Relaxed crystal structures

Sc2Mo4Al3C3 (Cmcm), relaxed in r2SCAN:
{"group": "Cmcm", "cell": {"a": 9.359, "b": 5.371, "c": 13.535}, "sites": [["Sc", "8f", 0, 0.3379, 0.1107], ["Mo", "16h", 0.1616, 0.1725, 0.5789], ["Al", "4c", 0, 0.8126, 0.25], ["Al", "8g", 0.2431, 0.0826, 0.25], ["C", "4a", 0, 0, 0], ["C", "8e", 0.3318, 0, 0]]}
